Relaxed structures: Fr2CuAgO4

In Fr2CuAgO4, a fraction x of the O atoms was replaced by S. Every composition used one cell of 8 atoms with 4 of these sites, and the atoms and the lattice relaxed.

Fr2CuAgO4 (Amm2), relaxed in AM05+U (VASP):
{"group": "Amm2", "cell": {"a": 5.716, "b": 5.528, "c": 12.262}, "sites": [["Ag", "2b", 0.5, 0, 0.4974], ["Cu", "2a", 0, 0, 0.5008], ["Fr", "2a", 0, 0, 0.8166], ["Fr", "2b", 0.5, 0, 0.1886], ["O", "4c", 0.2266, 0, 0.3971], ["O", "4c", 0.2331, 0, 0.6012]]}

Fr2CuAgO4 (Amm2), relaxed in TM (VASP):
{"group": "Amm2", "cell": {"a": 5.742, "b": 5.342, "c": 12.391}, "sites": [["Ag", "2b", 0.5, 0, 0.497], ["Cu", "2a", 0, 0, 0.5011], ["Fr", "2a", 0, 0, 0.816], ["Fr", "2b", 0.5, 0, 0.1892], ["O", "4c", 0.228, 0, 0.3958], ["O", "4c", 0.2358, 0, 0.6026]]}

Fr2CuAgO4 (Amm2), relaxed in HISS (our DFT code):
{"group": "Amm2", "cell": {"a": 5.656, "b": 5.443, "c": 12.447}, "sites": [["Ag", "2b", 0.5, 0, 0.4979], ["Cu", "2a", 0, 0, 0.5008], ["Fr", "2a", 0, 0, 0.8129], ["Fr", "2b", 0.5, 0, 0.1911], ["O", "4c", 0.2296, 0, 0.3994], ["O", "4c", 0.2354, 0, 0.5992]]}

Fr2CuAgSO3 (Cm), relaxed in PBEsol (our DFT code):
{"group": "Cm", "cell": {"a": 12.254, "b": 5.966, "c": 5.972, "beta": 94.07}, "sites": [["Ag", "2a", 0.4951, 0, 0.2425], ["Cu", "2a", 0.4911, 0, 0.725], ["Fr", "2a", 0.1854, 0, 0.7183], ["Fr", "2a", 0.3277, 0.5, 0.3729], ["O", "2a", 0.0944, 0.5, 0.52], ["O", "2a", 0.3846, 0, 0.4847], ["O", "2a", 0.3991, 0, 0.9538], ["S", "2a", 0.1225, 0.5, 0.9828]]}

Fr2CuAgSO3 (Cm), relaxed in r2SCAN (our DFT code):
{"group": "Cm", "cell": {"a": 12.426, "b": 6.067, "c": 5.968, "beta": 94.46}, "sites": [["Ag", "2a", 0.0058, 0.5, 0.759], ["Cu", "2a", 0.0086, 0.5, 0.2754], ["Fr", "2a", 0.1687, 0, 0.6155], ["Fr", "2a", 0.3171, 0.5, 0.2896], ["O", "2a", 0.1007, 0.5, 0.0504], ["O", "2a", 0.1142, 0.5, 0.5154], ["O", "2a", 0.4073, 0, 0.4801], ["S", "2a", 0.3776, 0, 0.0146]]}

Fr2CuAgSO3 (Cm), relaxed in AM05+U (VASP):
{"group": "Cm", "cell": {"a": 12.378, "b": 6.078, "c": 5.967, "beta": 93.58}, "sites": [["Ag", "2a", 0.005, 0.5, 0.7572], ["Cu", "2a", 0.0089, 0.5, 0.2765], ["Fr", "2a", 0.1736, 0, 0.631], ["Fr", "2a", 0.3121, 0.5, 0.2738], ["O", "2a", 0.0986, 0.5, 0.0465], ["O", "2a", 0.1141, 0.5, 0.5128], ["O", "2a", 0.4074, 0, 0.4807], ["S", "2a", 0.3802, 0, 0.0215]]}

Fr2CuAgSO3 (Cm), relaxed in HISS (our DFT code):
{"group": "Cm", "cell": {"a": 12.5, "b": 6.044, "c": 5.908, "beta": 94.2}, "sites": [["Ag", "2a", 0.0058, 0.5, 0.7598], ["Cu", "2a", 0.0084, 0.5, 0.2781], ["Fr", "2a", 0.1753, 0, 0.6156], ["Fr", "2a", 0.3106, 0.5, 0.2787], ["O", "2a", 0.0975, 0.5, 0.0492], ["O", "2a", 0.1127, 0.5, 0.5177], ["O", "2a", 0.4093, 0, 0.4842], ["S", "2a", 0.3802, 0, 0.0167]]}

Fr2CuAgS3O (Cm), relaxed in PBEsol (our DFT code):
{"group": "Cm", "cell": {"a": 13.486, "b": 6.028, "c": 6.549, "beta": 94.42}, "sites": [["Ag", "2a", 0.0151, 0.5, 0.7296], ["Cu", "2a", 0.0126, 0.5, 0.2625], ["Fr", "2a", 0.1377, 0, 0.3242], ["Fr", "2a", 0.3066, 0.5, 0.7093], ["O", "2a", 0.1049, 0.5, 0.4883], ["S", "2a", 0.1221, 0.5, 0.0312], ["S", "2a", 0.39, 0, 0.462], ["S", "2a", 0.4109, 0, 0.9929]]}

Fr2CuAgS3O (Cm), relaxed in r2SCAN (our DFT code):
{"group": "Cm", "cell": {"a": 13.705, "b": 6.157, "c": 6.554, "beta": 95.44}, "sites": [["Ag", "2a", 0.0153, 0.5, 0.7298], ["Cu", "2a", 0.0129, 0.5, 0.2597], ["Fr", "2a", 0.1342, 0, 0.3358], ["Fr", "2a", 0.3081, 0.5, 0.7065], ["O", "2a", 0.1033, 0.5, 0.4893], ["S", "2a", 0.1238, 0.5, 0.0352], ["S", "2a", 0.3917, 0, 0.4558], ["S", "2a", 0.4106, 0, 0.9878]]}

Fr2CuAgS3O (Cm), relaxed in AM05+U (VASP):
{"group": "Cm", "cell": {"a": 13.6, "b": 6.098, "c": 6.639, "beta": 93.77}, "sites": [["Ag", "2a", 0.0151, 0.5, 0.7245], ["Cu", "2a", 0.0133, 0.5, 0.2689], ["Fr", "2a", 0.1376, 0, 0.3239], ["Fr", "2a", 0.3048, 0.5, 0.7067], ["O", "2a", 0.1056, 0.5, 0.4861], ["S", "2a", 0.1144, 0.5, 0.0281], ["S", "2a", 0.3901, 0, 0.4634], ["S", "2a", 0.419, 0, 0.9984]]}

Fr2CuAgS3O (Cm), relaxed in HISS (our DFT code):
{"group": "Cm", "cell": {"a": 13.841, "b": 6.048, "c": 6.55, "beta": 94.14}, "sites": [["Ag", "2a", 0.0148, 0.5, 0.7277], ["Cu", "2a", 0.0127, 0.5, 0.2649], ["Fr", "2a", 0.1424, 0, 0.3294], ["Fr", "2a", 0.3028, 0.5, 0.704], ["O", "2a", 0.1023, 0.5, 0.4878], ["S", "2a", 0.1169, 0.5, 0.0291], ["S", "2a", 0.3918, 0, 0.4631], ["S", "2a", 0.4163, 0, 0.9939]]}

Fr2CuAgS4 (Amm2), relaxed in PBEsol (our DFT code):
{"group": "Amm2", "cell": {"a": 6.896, "b": 6.182, "c": 13.751}, "sites": [["Ag", "2b", 0.5, 0, 0.4961], ["Cu", "2a", 0, 0, 0.5019], ["Fr", "2a", 0, 0, 0.8296], ["Fr", "2b", 0.5, 0, 0.1763], ["S", "4c", 0.2299, 0, 0.3918], ["S", "4c", 0.2394, 0, 0.6063]]}

Fr2CuAgS4 (Amm2), relaxed in r2SCAN (our DFT code):
{"group": "Amm2", "cell": {"a": 6.909, "b": 6.346, "c": 14.003}, "sites": [["Ag", "2b", 0.5, 0, 0.497], ["Cu", "2a", 0, 0, 0.501], ["Fr", "2a", 0, 0, 0.8332], ["Fr", "2b", 0.5, 0, 0.1725], ["S", "4c", 0.2312, 0, 0.3923], ["S", "4c", 0.2377, 0, 0.6058]]}

Fr2CuAgS4 (Amm2), relaxed in AM05+U (VASP):
{"group": "Amm2", "cell": {"a": 6.92, "b": 6.277, "c": 13.95}, "sites": [["Ag", "2b", 0.5, 0, 0.4964], ["Cu", "2a", 0, 0, 0.5015], ["Fr", "2a", 0, 0, 0.83], ["Fr", "2b", 0.5, 0, 0.1758], ["S", "4c", 0.2296, 0, 0.3945], ["S", "4c", 0.2381, 0, 0.6036]]}

Fr2CuAgS4 (Amm2), relaxed in HISS (our DFT code):
{"group": "Amm2", "cell": {"a": 6.864, "b": 6.222, "c": 14.177}, "sites": [["Ag", "2b", 0.5, 0, 0.497], ["Cu", "2a", 0, 0, 0.5012], ["Fr", "2a", 0, 0, 0.826], ["Fr", "2b", 0.5, 0, 0.1789], ["S", "4c", 0.2315, 0, 0.3948], ["S", "4c", 0.239, 0, 0.6036]]}
